Relaxed surfaces of AlNaKRbH2F4 (P42/mmc)

Miller indices refer to the conventional cell with roughly a = 5.8 Å, c = 8.0 Å. A slab's termination, or an adsorbate's site, needn't be the most stable one. Unless it was free, the lattice is the bulk crystal's, which may come from another functional.

A (110) slab (6 Al, 24 F, 12 H, 6 K, 6 Na and 6 Rb atoms), relaxed in r2SCAN with the first 20 atoms held:
60
Lattice="8.0413 0 0 0 8.2437 0 0 0 26.44" pbc="T T F"
F 0 2.039 12.072
F 4.021 6.205 12.072
K 2.01 0 12.285
K 6.031 0 12.285
Rb 2.01 4.122 12.285
Rb 6.031 4.122 12.285
F 4.021 2.039 12.498
F 0 6.205 12.498
F 4.021 0.213 14.324
Na 0 2.061 14.346
H 2.302 2.061 14.346
Al 4.021 2.061 14.346
H 5.739 2.061 14.346
Al 0 6.183 14.346
H 1.718 6.183 14.346
Na 4.021 6.183 14.346
H 6.323 6.183 14.346
F 0 8.03 14.324
F 4.021 3.909 14.368
F 0 4.335 14.368
F 4.021 2.165 7.978
F 0 6.079 7.978
Rb 2.01 0 8.136
Rb 6.031 0 8.136
K 2.01 4.122 8.32
K 6.031 4.122 8.32
F 0 2.077 8.376
F 4.021 6.167 8.376
F 0 0.204 10.229
Al 0 2.046 10.223
H 1.716 2.044 10.225
H 6.325 2.044 10.225
Na 4.021 2.063 10.19
F 0 3.894 10.221
F 4.021 4.35 10.221
Na 0 6.181 10.19
H 2.304 6.2 10.225
Al 4.021 6.197 10.223
H 5.737 6.2 10.225
F 4.021 8.039 10.229
F 4.021 2.071 16.208
F 0 6.173 16.208
Rb 2.01 0 16.433
Rb 6.031 0 16.433
K 2.01 4.122 16.417
K 6.031 4.122 16.417
F 0 2.094 16.549
F 4.021 6.15 16.549
Al 0 2.11 18.34
F 0 3.939 18.279
F 4.021 4.304 18.279
Al 4.021 6.134 18.34
F 0 0.276 18.374
F 4.021 7.968 18.374
Na 4.021 2.047 18.596
Na 0 6.196 18.596
H 1.586 2.119 18.798
H 6.455 2.119 18.798
H 2.435 6.125 18.798
H 5.607 6.125 18.798

A (101) slab (12 Al, 48 F, 24 H, 12 K, 12 Na and 12 Rb atoms), relaxed in r2SCAN:
120
Lattice="9.9319 0 0 0 11.6583 0 0 0 30.0587" pbc="T T F"
Na 8.262 -0.001 8.257
Na 3.318 8.745 8.268
Rb 0.051 3.094 9.086
Rb 9.737 8.537 9.17
H 5.109 8.839 9.17
F 7.253 10.07 9.181
F 2.293 10.322 9.216
H 0.149 11.597 9.153
F 2.285 1.242 9.271
F 7.313 1.546 9.263
H 5.184 2.88 9.337
F 7.344 4.189 9.306
F 2.423 4.599 9.319
K 5.014 5.62 9.28
H 0.226 5.853 9.331
F 2.366 7.188 9.281
F 7.186 7.447 9.253
K 4.762 0.225 9.378
Al 6.474 8.763 10.237
Al 6.571 2.902 10.292
Al 1.595 5.844 10.314
Al 1.497 11.634 10.258
F 0.671 1.241 11.31
H 7.949 2.856 11.325
K 8.171 5.806 11.321
F 5.663 7.485 11.299
H 7.859 8.784 11.278
F 5.711 10.105 11.267
F 0.682 10.331 11.28
H 2.865 11.606 11.335
F 5.803 1.563 11.384
Rb 3.187 2.915 11.394
F 5.809 4.225 11.39
F 0.805 4.544 11.405
H 2.954 5.892 11.378
F 0.78 7.148 11.396
K 8.125 0.015 11.587
Rb 3.142 8.755 11.574
Na 4.807 -0.001 12.717
Na 9.77 2.913 12.658
Na 4.815 5.837 12.682
Na 9.749 8.741 12.681
Rb 6.437 2.917 13.84
K 1.46 5.826 13.821
Rb 6.428 8.743 13.833
K 1.457 0.008 13.856
F 8.831 7.122 13.949
F 8.842 1.289 13.98
F 3.849 1.593 13.966
H 1.697 2.906 13.988
F 3.846 4.237 13.963
F 8.834 4.533 13.958
H 6.663 5.832 14.002
F 3.855 7.428 14.014
H 1.705 8.758 14.039
F 3.86 10.069 14.015
F 8.838 10.371 13.969
H 6.674 11.654 14.029
Al 3.086 2.917 14.994
Al 8.053 5.829 15.003
Al 8.058 0 15.056
Al 3.093 8.746 15.065
F 2.324 1.599 16.045
H 4.474 2.929 16.02
F 2.319 4.239 16.044
H 9.437 5.825 16.03
H 9.448 0.003 16.057
F 7.28 1.293 16.109
F 7.272 4.542 16.09
F 7.269 7.118 16.078
F 2.33 7.422 16.093
H 4.482 8.735 16.07
F 2.333 10.067 16.096
F 7.277 10.363 16.101
Rb 9.683 2.914 16.226
K 4.722 5.838 16.203
Rb 9.674 8.746 16.219
K 4.719 11.655 16.238
Na 1.372 5.828 17.342
Na 1.364 0.008 17.377
Na 6.362 2.912 17.377
Na 6.34 8.742 17.401
Rb 3.037 2.926 18.485
K 7.985 5.844 18.472
H 3.225 0.063 18.68
F 5.399 1.319 18.663
H 3.314 5.777 18.724
F 5.508 7.071 18.749
F 0.376 7.392 18.675
Rb 2.992 8.744 18.665
H 8.162 8.685 18.734
F 0.37 10.054 18.669
F 5.374 10.374 18.654
K 7.94 11.635 18.738
F 0.516 1.656 18.76
H 8.251 2.955 18.781
F 0.468 4.276 18.791
F 5.497 4.502 18.779
Al 4.584 0.015 19.744
Al 9.637 2.934 19.821
Al 4.682 5.804 19.801
Al 9.539 8.731 19.767
H 5.953 0.023 20.728
K 1.417 6.054 20.681
H 0.994 8.709 20.722
F 3.755 10.428 20.74
F 3.812 1.358 20.778
F 8.925 1.618 20.805
F 3.886 4.493 20.843
F 3.894 7.071 20.788
F 8.797 7.375 20.795
F 8.767 10.019 20.753
K 1.165 11.449 20.779
Rb 6.374 2.708 20.889
H 1.07 3.009 20.889
F 8.858 4.241 20.877
H 6.03 5.768 20.906
Rb 6.128 8.923 20.973
Na 2.861 2.915 21.791
Na 7.848 5.828 21.802

A (001) slab (4 Al, 16 F, 8 H, 4 K, 4 Na and 4 Rb atoms), relaxed in r2SCAN with the first 13 atoms held:
40
Lattice="5.8292 0 0 0 5.8292 0 0 0 30.2645" pbc="T T F"
K 0 0 12.263
Rb 2.915 2.915 12.263
H 2.915 0 12.555
Al 2.915 0 14.273
F 1.592 1.291 14.273
F 4.237 1.291 14.273
Na 0 2.915 14.273
F 1.592 4.538 14.273
F 4.237 4.538 14.273
H 2.915 0 15.991
K 0 0 16.283
Rb 2.915 2.915 16.283
H 0 2.915 16.576
H 2.915 0 7.852
Rb 2.915 2.915 8.171
K 0 0 8.409
H 0 2.915 8.512
Na 2.915 0 10.178
F 1.291 1.597 10.246
F 4.538 1.597 10.246
Al 0 2.915 10.245
F 1.291 4.232 10.246
F 4.538 4.232 10.246
H 0 2.915 11.965
Na 2.915 0 18.219
F 1.291 1.593 18.295
F 4.539 1.593 18.295
Al 0 2.915 18.303
F 1.291 4.236 18.295
F 4.539 4.236 18.295
H 0 2.915 20.031
K 0 0 20.342
Rb 2.915 2.915 20.329
H 2.915 0 20.395
Al 2.915 0 22.034
F 1.663 1.239 22.303
F 4.166 1.239 22.303
F 1.663 4.59 22.303
F 4.166 4.59 22.303
Na 0 2.915 22.474

A (111) slab (12 Al, 48 F, 24 H, 12 K, 12 Na and 12 Rb atoms), relaxed in r2SCAN:
120
Lattice="8.2437 0 0 0 18.0724 0 0 0 26.9041" pbc="T T F"
H 6.306 14.234 7.63
H 2.03 5.147 7.729
Rb 8.078 0.246 7.968
K 0.11 9.224 8.204
F 6.255 2.032 8.793
F 1.757 11.015 8.816
F 0.223 6.395 8.905
F 4.37 15.091 8.943
Al 6.215 15.211 8.918
F 8.086 15.392 8.924
Al 2.112 6.197 8.96
Na 2.134 15.408 9.023
F 1.934 1.655 9.116
F 3.941 6.038 9.053
Na 6.131 6.371 9.066
F 6.336 10.653 9.132
H 2.21 7.826 9.185
H 6.108 16.83 9.226
Rb 4.09 12.292 9.458
K 4.104 3.261 9.623
Rb 8.22 3.52 9.772
H 6.242 8.277 9.932
K 8.241 12.479 9.887
H 1.97 17.328 9.9
F 1.999 5.411 10.548
F 6.308 14.368 10.476
Na 6.07 0.813 10.625
Na 2.152 9.83 10.65
F 0.121 0.714 10.736
Al 1.985 0.775 10.702
F 3.815 0.801 10.748
Al 6.206 9.794 10.729
F 8.077 9.744 10.785
F 4.382 9.789 10.766
F 2.064 14.152 10.826
F 6.177 5.17 10.909
H 1.949 2.291 11.534
H 6.225 11.316 11.532
Rb 4.106 16.129 11.591
K 4.175 7.088 11.686
Rb 8.236 7.076 11.712
K 0.029 16.133 11.66
H 6.16 2.805 11.816
H 2.114 11.818 11.798
F 1.97 17.968 12.337
F 6.171 8.928 12.373
F 4.317 4.37 12.532
Na 6.188 13.335 12.502
F 0.253 13.377 12.496
Al 2.112 13.363 12.507
F 3.946 13.384 12.504
Na 2.052 4.309 12.551
Al 6.159 4.333 12.565
F 8.011 4.333 12.586
F 2.142 8.69 12.701
F 6.168 17.754 12.666
H 2.083 14.923 13.242
H 6.172 5.875 13.344
Rb 4.075 1.607 13.452
K 8.178 1.607 13.452
Rb 0.06 10.643 13.452
K 4.155 10.643 13.452
H 6.172 15.411 13.56
H 2.083 6.363 13.662
F 6.168 3.532 14.239
F 2.142 12.595 14.203
Al 6.159 16.953 14.339
F 8.011 16.953 14.318
F 0.253 7.909 14.408
Al 2.112 7.923 14.397
F 3.946 7.901 14.4
Na 6.188 7.951 14.403
F 4.317 16.915 14.372
Na 2.052 16.976 14.354
F 6.171 12.358 14.531
F 1.97 3.318 14.567
H 6.16 0.408 15.088
H 2.114 9.468 15.106
K 0.029 5.153 15.244
K 4.175 14.197 15.218
Rb 8.236 14.21 15.192
Rb 4.106 5.157 15.313
H 1.949 0.922 15.371
H 6.225 9.97 15.373
F 6.177 16.116 15.996
F 2.064 7.134 16.078
F 4.382 11.497 16.138
F 8.077 11.542 16.12
Al 1.985 2.438 16.202
F 3.815 2.412 16.156
F 0.121 2.499 16.168
Al 6.206 11.491 16.175
Na 6.07 2.401 16.279
Na 2.152 11.456 16.254
F 6.308 6.918 16.428
F 1.999 15.875 16.356
H 1.97 3.958 17.004
K 8.241 8.807 17.018
H 6.242 13.009 16.972
Rb 8.22 17.766 17.133
K 4.104 18.025 17.282
Rb 4.09 8.994 17.446
H 6.108 4.456 17.678
H 2.21 13.459 17.719
F 1.934 1.558 17.788
F 6.336 10.633 17.772
Na 6.131 14.915 17.838
Na 2.134 5.878 17.881
Al 2.112 15.089 17.944
F 3.941 15.247 17.851
F 8.086 5.894 17.98
Al 6.215 6.074 17.986
F 4.37 6.195 17.961
F 0.223 14.891 17.999
F 6.255 1.181 18.111
F 1.757 10.271 18.088
K 0.11 12.061 18.7
Rb 8.078 2.968 18.936
H 2.03 16.138 19.175
H 6.306 7.052 19.274
